Relaxed surfaces of LiGeGaSe4 (I-4)

Miller indices refer to the conventional cell with roughly a = 5.7 Å, c = 10.6 Å. A slab's termination, or an adsorbate's site, needn't be the most stable one. Unless it was free, the lattice is the bulk crystal's, which may come from another functional.

A (101) slab (3 Ga, 3 Ge, 3 Li and 12 Se atoms), relaxed in r2SCAN+rVV10 with the first 9 atoms held:
21
Lattice="5.7225 0 0 -2.8612 5.9217 0 0 0 28.4889" pbc="T T F"
Li 2.861 3.157 11.439
Se 1.299 1.23 12.04
Ga 0 5.426 12.691
Se -1.404 3.624 13.481
Ge 0 1.774 13.944
Se 1.563 5.795 14.498
Se 1.404 2.369 15.755
Li 2.861 0.392 16.449
Se -1.563 4.387 17.05
Se 1.405 3.967 7.073
Se 1.415 0.267 8.018
Ga 2.576 2.275 8.192
Ge -0.03 4.515 8.885
Se 4.497 2.507 9.502
Se 1.361 5.138 10.675
Ga 0.002 2.715 17.784
Se 4.349 0.827 18.395
Ge 2.98 4.95 19.031
Se 1.484 3.169 19.587
Li 0.567 5.432 20.671
Se -1.89 5.48 21.059

A (100) slab (4 Ga, 4 Ge, 4 Li and 16 Se atoms), relaxed in r2SCAN+rVV10:
28
Lattice="5.7225 0 0 0 10.3691 0 0 0 25.4514" pbc="T T F"
Se 4.448 6.812 6.922
Se 1.31 4.027 7.089
Li 0.318 8.405 7.999
Ge 5.519 5.412 8.314
Ga 2.47 3.088 8.872
Se 1.401 1.18 9.723
Se 1.314 6.7 9.739
Se 4.411 3.911 9.888
Se 4.145 9.043 9.926
Ge 2.844 0.11 11.271
Li 2.909 5.439 11.34
Ga 5.709 7.913 11.353
Se 4.241 1.572 12.481
Se 1.319 3.952 12.71
Se 1.542 9.137 12.741
Se 4.343 6.757 12.97
Li 5.675 0.254 14.111
Ga 2.875 2.728 14.098
Ge 0.017 5.294 14.181
Se 4.439 3.859 15.525
Se 4.172 9.095 15.563
Se 1.547 1.516 15.712
Se 1.46 6.365 15.729
Ga 0.392 8.273 16.579
Ge 3.065 0.228 17.138
Li 2.543 3.22 17.452
Se 1.551 9.212 18.362
Se 4.136 1.627 18.529

A (121) slab (5 Ga, 5 Ge, 5 Li and 20 Se atoms), relaxed in r2SCAN+rVV10 with the first 12 atoms held:
35
Lattice="6.5767 0 0 0.8921 10.3899 0 0 0 26.1158" pbc="T T F"
Se 4.766 6.715 11.448
Ge 2.49 6.09 11.632
Se 3.033 0.315 11.999
Ga 1.691 9.816 12.253
Se 2.414 3.882 12.485
Li 6.577 3.152 12.874
Se 1.343 7.571 13.08
Se 6.363 0.839 13.933
Ge 4.087 0.214 14.117
Se 5.522 4.829 14.484
Ga 3.288 3.94 14.738
Se 4.904 8.396 14.969
Se 5.29 0.939 6.823
Se 5.158 6.862 7.531
Ga 3.323 0.152 7.815
Se 1.951 2.075 8.027
Se 3.494 8.373 8.342
Ge 6.38 1.446 8.861
Se 1.66 5.759 9.435
Ga 5.811 5.659 9.554
Se 7.358 9.741 9.965
Li 2.868 3.254 10.077
Se 5.432 3.212 10.174
Li 4.93 8.989 10.51
Li 2.564 7.6 15.415
Se 2.861 1.682 15.494
Se 2.245 5.319 16.366
Ge 6.534 4.64 16.689
Se 1.453 9.136 16.985
Ga 5.735 8.458 17.289
Se 6.561 2.528 17.564
Li 4.226 1.792 17.702
Se 5.505 6.22 18.12
Se 4.643 9.947 18.841
Ge 2.22 10.179 18.97

A (112) slab (8 Ga, 8 Ge, 8 Li and 32 Se atoms), relaxed in r2SCAN+rVV10 with the first 20 atoms held:
56
Lattice="8.0928 0 0 0 13.1534 0 0 0 26.9369" pbc="T T F"
Ge 0 2.49 11.137
Li 4.046 2.49 11.137
Ga 6.07 5.778 11.137
Ge 0 9.066 11.137
Li 4.046 9.066 11.137
Ga 6.07 12.355 11.137
Se 2.135 6.034 13.41
Se 2.135 12.61 13.41
Se 8.018 2.565 13.503
Se 5.957 6.125 13.527
Se 8.018 9.142 13.503
Se 5.957 12.702 13.527
Se 4.121 2.703 13.68
Se 4.121 9.28 13.68
Ga 2.023 1.691 14.327
Li 0 4.979 14.327
Ge 4.046 4.979 14.327
Ga 2.023 8.268 14.327
Li 0 11.556 14.327
Ge 4.046 11.556 14.327
Se 5.995 7.536 6.84
Se 4.032 4.355 7.013
Se 3.995 11.008 6.983
Se 2.176 1.046 7.119
Se 2.163 7.596 7.154
Ge 4.478 0.106 7.841
Ge 4.257 6.57 7.883
Li 7.981 0.403 7.97
Li 7.976 6.838 8.049
Ga 2.526 3.065 8.191
Ga 2.591 9.664 8.183
Se 6.225 10.142 10.146
Se 6.208 3.55 10.18
Se 4.01 0.037 10.265
Se 4.003 6.611 10.272
Se 1.897 3.743 10.365
Se 1.913 10.303 10.362
Se 0.082 0.233 10.457
Se 0.103 6.779 10.544
Se 6.126 1.891 16.469
Se 1.838 8.714 16.639
Se 4.066 5.156 16.715
Se 4.06 11.613 16.678
Se 1.945 2.016 16.765
Se 0.215 11.754 16.776
Ga 6.215 4.212 16.885
Se 0.149 5.274 17.002
Ge 8.078 0.862 17.419
Se 6.066 8.573 17.566
Li 4.198 0.741 17.73
Ga 6.231 10.985 17.652
Ge 0.144 7.604 17.918
Li 3.349 7.607 18.376
Se 5.794 12.513 19.564
Se 7.749 0.658 19.761
Se 1.228 7.452 19.884
